Relaxed structures: R-3m MoB2(10-14) on Im-3m W(111)

3 cells of MoB2(10-14) on 4 of W(111), with [20-2-1] along [1-21]; the film is strained by −0.6% and −1.0% in the plane and +0.5% along its normal. The learned potential PET-MAD placed the film on the substrate, for up to three pairs of terminations. DFT then relaxed up to 6 Å on each side of the interface, with the rest of the substrate held and the rest of the film rigid, and the same atoms of each slab alone.

The interface (60 B, 30 Mo and 52 W atoms), relaxed in r2SCAN+rVV10:
142
Lattice="0 7.7376 0 -8.9346 0 0 0 0 35.84" pbc="T T F"
W -6.696 3.865 6.732
W -2.229 3.865 6.732
W -8.93 7.734 6.732
W -4.463 7.734 6.732
W -6.694 1.286 7.463
W -2.227 1.286 7.463
W -8.928 5.154 7.463
W -4.461 5.154 7.463
W -8.93 2.573 8.25
W -4.463 2.573 8.25
W -6.697 6.442 8.25
W -2.229 6.442 8.25
W -6.697 3.867 9.22
W -2.23 3.867 9.22
W -8.931 7.735 9.22
W -4.463 7.735 9.22
W -6.698 1.288 10.136
W -2.231 1.288 10.136
W -8.932 5.157 10.136
W -4.464 5.157 10.136
W -8.933 2.579 11.046
W -4.465 2.579 11.046
W -6.699 6.447 11.046
W -2.232 6.447 11.046
W -4.467 0 11.969
W 0 0 11.969
W -6.701 3.869 11.969
W -2.234 3.869 11.969
W -6.701 1.293 12.886
W -2.233 1.288 12.899
W -8.933 5.162 12.895
W -4.468 5.162 12.895
W -8.923 2.576 13.788
W -4.479 2.576 13.789
W -2.234 6.444 13.768
W -6.701 6.464 13.798
W -4.461 0.014 14.697
W -0.007 0.014 14.696
W -2.234 3.839 14.666
W -6.701 3.889 14.704
W -6.702 1.29 15.644
W -8.925 5.16 15.606
W -4.479 5.16 15.607
W -2.234 1.285 15.652
W -8.882 2.582 16.532
W -4.522 2.582 16.532
W -2.234 6.359 16.491
W -6.701 6.535 16.589
W -2.235 3.822 17.227
W -4.379 7.63 17.308
W -0.089 7.632 17.306
W -6.704 4.108 17.368
B -2.238 7.65 18.661
Mo -6.706 1.564 18.774
B -8.275 3.443 18.759
B -5.137 3.442 18.76
Mo -3.664 1.756 19.058
Mo -0.813 1.755 19.057
B -2.239 3.42 19.248
B -8.136 7.715 19.226
B -5.278 7.713 19.223
B -6.706 3.752 19.616
B -3.767 3.91 19.673
B -0.711 3.91 19.671
Mo -8.176 5.616 19.828
Mo -5.237 5.615 19.828
Mo -2.24 5.646 19.809
B -3.67 7.405 19.861
B -0.809 7.405 19.861
B -6.706 7.415 20.032
B -6.707 1.028 21.227
B -3.728 1.006 21.199
B -0.751 1.006 21.199
Mo -8.196 2.793 21.205
Mo -5.218 2.792 21.205
B -6.707 4.572 21.239
Mo -2.239 2.821 21.323
B -3.742 4.632 21.278
B -0.737 4.632 21.277
B -8.184 4.952 22.078
B -5.23 4.952 22.078
B -2.239 4.984 22.077
B -8.199 0.838 22.248
B -5.215 0.838 22.248
Mo -6.707 6.758 22.183
Mo -3.716 6.766 22.182
Mo -0.762 6.766 22.182
B -2.239 0.83 22.262
B -8.19 2.158 23.502
B -5.224 2.158 23.502
B -2.24 2.154 23.537
Mo -6.707 3.962 23.566
Mo -3.734 3.956 23.563
Mo -0.746 3.956 23.563
B -8.196 5.77 23.639
B -5.218 5.77 23.639
B -2.24 5.762 23.647
Mo -8.196 0.189 24.51
Mo -5.218 0.189 24.51
Mo -2.24 0.189 24.51
B -6.707 6.111 24.45
B -3.729 6.111 24.45
B -0.751 6.111 24.45
B -6.707 1.987 24.58
B -3.729 1.987 24.58
B -0.75 1.987 24.58
B -6.708 3.343 25.84
B -3.73 3.343 25.84
B -0.751 3.343 25.84
Mo -8.196 5.131 25.903
Mo -5.218 5.131 25.903
Mo -2.24 5.131 25.903
B -6.708 6.951 25.996
B -3.73 6.951 25.996
B -0.752 6.951 25.996
Mo -6.707 1.359 26.844
Mo -3.728 1.359 26.844
Mo -0.75 1.359 26.844
B -8.197 7.306 26.805
B -5.219 7.306 26.805
B -2.241 7.306 26.805
B -8.197 3.131 26.899
B -5.219 3.131 26.899
B -2.241 3.131 26.899
Mo -6.706 6.275 28.17
Mo -3.728 6.275 28.17
Mo -0.75 6.275 28.17
B -8.198 4.539 28.301
B -5.22 4.539 28.301
B -2.242 4.539 28.301
B -8.196 0.216 28.554
B -5.218 0.216 28.554
B -2.24 0.216 28.554
Mo -8.197 2.42 29.038
Mo -5.218 2.42 29.038
Mo -2.24 2.42 29.038
B -6.709 4.119 28.966
B -3.731 4.119 28.966
B -0.752 4.119 28.966
B -6.707 0.708 29.146
B -3.729 0.708 29.146
B -0.751 0.708 29.146

The strained slab of R-3m MoB2(10-14) alone (60 B and 30 Mo atoms), relaxed in r2SCAN+rVV10:
90
Lattice="0 7.7376 0 -8.9346 0 0 0 0 24" pbc="T T F"
B -8.201 3.437 6.872
B -5.223 3.437 6.872
B -2.244 3.437 6.872
B -8.201 0.005 7.027
B -5.223 0.005 7.027
B -2.244 0.005 7.027
Mo -6.712 1.709 7
Mo -3.733 1.709 7
Mo -0.755 1.709 7
B -6.712 3.953 7.409
B -3.734 3.953 7.408
B -0.755 3.953 7.408
B -6.712 7.371 7.768
B -3.733 7.37 7.767
B -0.755 7.37 7.767
Mo -8.201 5.603 7.87
Mo -5.223 5.603 7.87
Mo -2.244 5.603 7.87
B -6.712 1.029 9.135
B -3.733 1.029 9.135
B -0.755 1.029 9.135
Mo -8.201 2.81 9.205
Mo -5.223 2.81 9.205
Mo -2.244 2.81 9.205
B -6.712 4.583 9.228
B -3.734 4.583 9.228
B -0.755 4.583 9.228
B -8.201 4.98 10.029
B -5.223 4.98 10.029
B -2.244 4.98 10.029
B -8.201 0.846 10.197
B -5.222 0.846 10.197
B -2.244 0.846 10.197
Mo -6.712 6.784 10.165
Mo -3.733 6.784 10.165
Mo -0.755 6.784 10.165
B -8.201 2.174 11.458
B -5.223 2.174 11.458
B -2.244 2.174 11.458
Mo -6.712 3.973 11.527
Mo -3.734 3.973 11.527
Mo -0.755 3.973 11.527
B -8.201 5.764 11.604
B -5.223 5.764 11.604
B -2.244 5.764 11.604
B -6.712 6.129 12.403
B -3.733 6.129 12.403
B -0.755 6.129 12.403
Mo -8.201 0.207 12.463
Mo -5.223 0.207 12.463
Mo -2.244 0.207 12.463
B -6.712 2.006 12.533
B -3.733 2.006 12.533
B -0.755 2.006 12.533
B -6.713 3.362 13.793
B -3.734 3.362 13.793
B -0.756 3.362 13.793
Mo -8.201 5.15 13.856
Mo -5.223 5.15 13.856
Mo -2.245 5.15 13.856
B -6.713 6.969 13.949
B -3.735 6.969 13.949
B -0.756 6.969 13.949
Mo -6.711 1.378 14.797
Mo -3.733 1.378 14.797
Mo -0.755 1.378 14.797
B -8.202 7.325 14.758
B -5.224 7.325 14.758
B -2.245 7.325 14.758
B -8.202 3.15 14.853
B -5.224 3.15 14.853
B -2.246 3.15 14.853
Mo -6.711 6.294 16.123
Mo -3.733 6.294 16.123
Mo -0.755 6.294 16.123
B -8.203 4.557 16.254
B -5.225 4.557 16.254
B -2.246 4.557 16.254
B -8.201 0.235 16.507
B -5.223 0.235 16.507
B -2.245 0.235 16.507
B -6.713 4.137 16.919
B -3.735 4.137 16.919
B -0.757 4.137 16.919
Mo -8.201 2.438 16.991
Mo -5.223 2.438 16.991
Mo -2.245 2.438 16.991
B -6.712 0.726 17.1
B -3.734 0.726 17.1
B -0.755 0.726 17.1
